Relaxed structures: Pa-3 SrN2O6(100) on F-43m AlAs(100)

1 cell of SrN2O6(100) on 4 of AlAs(100), with [010] along [01-1]; the film is strained by +4.3% and +4.3% in the plane and −4.8% along its normal. The learned potential PET-MAD placed the film on the substrate, for up to three pairs of terminations. DFT then relaxed up to 6 Å on each side of the interface, with the rest of the substrate held and the rest of the film rigid, and the same atoms of each slab alone.

The interface (28 Al, 28 As, 20 N, 60 O and 10 Sr atoms), relaxed in r2SCAN+rVV10:
146
Lattice="0 8.0146 0 -8.0146 0 0 0 0 53.76" pbc="T T F"
As -2.001 3.984 7.253
As -6.008 7.992 7.253
Al -3.483 4.006 9.046
Al -7.49 8.014 9.046
Al -4.533 0.002 9.05
Al -0.526 4.009 9.05
As -8.011 2.005 10.362
As -4.007 2.004 10.365
As -4.003 6.012 10.362
As 0 6.012 10.365
Al -6.011 2.027 11.793
Al -2.003 1.98 11.791
Al -6.01 5.987 11.791
Al -2.004 6.035 11.793
As -6.011 0 13.203
As -2.004 0 13.203
As -6.011 4.007 13.203
As -2.004 4.007 13.203
Al -4.007 0 14.619
Al 0 0 14.619
Al -4.007 4.007 14.619
Al 0 4.007 14.619
As -4.007 2.004 16.036
As 0 2.004 16.036
As -4.007 6.011 16.036
As 0 6.011 16.036
Al -6.011 2.004 17.453
Al -2.004 2.004 17.453
Al -6.011 6.011 17.453
Al -2.004 6.011 17.453
As -6.011 0 18.87
As -2.004 0 18.87
As -6.011 4.007 18.87
As -2.004 4.007 18.87
Al -4.007 0 20.287
Al 0 0 20.287
Al -4.007 4.007 20.287
Al 0 4.007 20.287
As -4.003 1.985 21.684
As -0.009 1.984 21.713
As -8.012 6.029 21.686
As -4.018 6.031 21.714
Al -5.99 1.944 23.112
Al -2.033 1.968 23.137
Al -6.041 6.037 23.139
Al -1.985 6.074 23.115
As -5.928 3.972 24.445
As -1.926 4.036 24.432
As -6.09 8.013 24.639
As -2.084 0.002 24.651
Al -7.927 3.783 25.83
Al -3.904 4.228 25.839
Al -0.095 0.406 26.072
Al -4.116 7.625 26.075
O -3.757 2.473 26.508
O -7.811 5.547 26.461
As -4.172 5.783 27.549
O -4.429 0.755 27.604
N -4.221 2.011 27.587
As -0.178 2.245 27.553
N -0.188 6.018 27.565
O -0.309 7.283 27.609
O -4.47 2.689 28.577
O -0.435 5.339 28.554
Sr -6.436 1.699 29.975
Sr -2.425 6.202 29.994
O -0.618 0.119 30.173
O -4.615 7.8 30.179
N -1.144 0.744 31.116
N -5.147 7.172 31.116
O -2.227 0.326 31.609
O -0.614 1.789 31.558
O -4.619 6.126 31.56
O -6.235 7.584 31.602
O -6.247 3.701 31.819
O -2.237 4.205 31.829
O -4.621 2.261 31.924
O -0.61 5.644 31.932
N -5.209 3.278 32.386
N -1.198 4.629 32.396
O -4.762 3.851 33.397
O -0.749 4.056 33.405
Sr -2.514 1.952 33.616
Sr -6.52 5.96 33.616
O -0.272 0.072 33.753
O -4.282 7.837 33.761
N -7.775 0.678 34.721
N -3.763 7.24 34.731
O -0.282 1.734 35.179
O -4.292 6.184 35.179
O -6.72 0.226 35.254
O -2.706 7.69 35.261
O -2.717 3.676 35.631
O -6.709 4.228 35.628
O -4.291 2.175 35.705
O -0.289 5.736 35.709
N -3.775 3.234 36.165
N -7.764 4.684 36.156
O -4.287 3.837 37.135
O -0.271 4.085 37.122
Sr -6.522 1.952 37.273
Sr -2.515 5.96 37.275
O -0.746 0.074 37.419
O -4.754 7.837 37.416
N -1.267 0.67 38.388
N -5.272 7.233 38.382
O -0.737 1.726 38.834
O -4.746 6.178 38.833
O -2.325 0.221 38.918
O -6.329 7.686 38.912
O -6.332 3.685 39.284
O -2.316 4.229 39.289
O -4.744 2.179 39.368
O -0.736 5.737 39.365
N -5.276 3.234 39.815
N -1.26 4.681 39.819
O -4.752 3.83 40.782
O -0.744 4.078 40.787
Sr -2.514 1.952 40.93
Sr -6.52 5.96 40.93
O -0.272 0.072 41.067
O -4.282 7.837 41.076
N -7.748 0.666 42.011
N -3.739 7.242 42.018
O -6.677 0.226 42.497
O -0.254 1.702 42.49
O -4.252 6.199 42.494
O -2.668 7.687 42.507
O -2.665 3.719 43.046
O -6.68 4.19 43.042
O -0.253 5.655 43.047
O -4.256 2.248 43.057
N -3.685 3.23 43.593
N -7.697 4.678 43.587
Sr -6.465 1.829 44.561
O -0.125 4.189 44.643
Sr -2.456 6.07 44.566
O -4.126 3.713 44.651
O -4.428 0.004 44.776
O -0.419 7.901 44.769
N -0.915 0.418 45.819
N -4.919 7.488 45.828
O -0.476 1.511 46.205
O -4.482 6.398 46.21
O -5.837 0.069 46.416
O -1.829 7.836 46.406

The strained slab of Pa-3 SrN2O6(100) alone (20 N, 60 O and 10 Sr atoms), relaxed in r2SCAN+rVV10:
90
Lattice="0 8.0146 0 -8.0146 0 0 0 0 32" pbc="T T F"
O -7.167 3.864 6.919
O -3.164 4.037 6.916
O -4.56 2.375 7.11
O -0.554 5.524 7.111
N -4.102 3.462 7.496
N -0.095 4.436 7.494
O -0.599 3.884 8.53
O -4.596 4.006 8.541
O -0.885 0.151 8.674
Sr -6.584 2.058 8.743
Sr -2.577 5.841 8.741
O -4.89 7.743 8.666
N -1.349 0.663 9.714
N -5.361 7.231 9.704
O -2.382 0.185 10.246
O -0.801 1.666 10.233
O -4.81 6.234 10.23
O -6.391 7.713 10.24
O -4.8 2.203 10.825
O -6.387 3.686 10.785
O -2.374 4.216 10.782
O -0.787 5.698 10.82
N -5.312 3.256 11.278
N -1.301 4.646 11.276
O -4.768 3.876 12.207
O -0.756 4.028 12.207
Sr -2.546 1.95 12.34
Sr -6.552 5.957 12.34
O -0.304 0.07 12.477
O -4.314 7.834 12.485
N -7.807 0.676 13.445
N -3.795 7.238 13.455
O -0.315 1.732 13.903
O -4.324 6.182 13.903
O -6.752 0.224 13.978
O -2.738 7.688 13.986
O -4.323 2.173 14.429
O -2.749 3.674 14.355
O -6.741 4.226 14.352
O -0.321 5.733 14.433
N -3.807 3.232 14.889
N -7.796 4.682 14.88
O -0.303 4.083 15.846
O -4.319 3.835 15.859
Sr -6.554 1.95 15.997
Sr -2.547 5.957 15.999
O -0.778 0.071 16.143
O -4.786 7.834 16.14
N -1.299 0.668 17.112
N -5.305 7.231 17.106
O -2.357 0.219 17.642
O -0.769 1.724 17.558
O -4.778 6.176 17.557
O -6.361 7.684 17.636
O -6.364 3.683 18.008
O -2.348 4.227 18.013
O -4.776 2.177 18.092
O -0.768 5.735 18.09
N -5.308 3.232 18.539
N -1.292 4.679 18.544
O -4.784 3.828 19.506
O -0.776 4.075 19.511
Sr -2.546 1.95 19.654
Sr -6.552 5.957 19.654
O -0.304 0.07 19.791
O -4.314 7.834 19.8
N -7.78 0.664 20.735
N -3.771 7.239 20.742
O -6.709 0.224 21.221
O -0.286 1.7 21.214
O -4.284 6.197 21.218
O -2.7 7.685 21.231
O -4.288 2.246 21.781
O -2.697 3.717 21.77
O -6.712 4.188 21.766
O -0.285 5.653 21.771
N -3.717 3.228 22.317
N -7.729 4.676 22.311
Sr -6.497 1.827 23.285
Sr -2.488 6.068 23.29
O -4.158 3.711 23.375
O -0.157 4.187 23.367
O -4.46 0.002 23.501
O -0.451 7.899 23.493
N -0.948 0.416 24.544
N -4.951 7.486 24.552
O -0.508 1.509 24.929
O -4.514 6.396 24.934
O -5.869 0.066 25.14
O -1.861 7.834 25.13
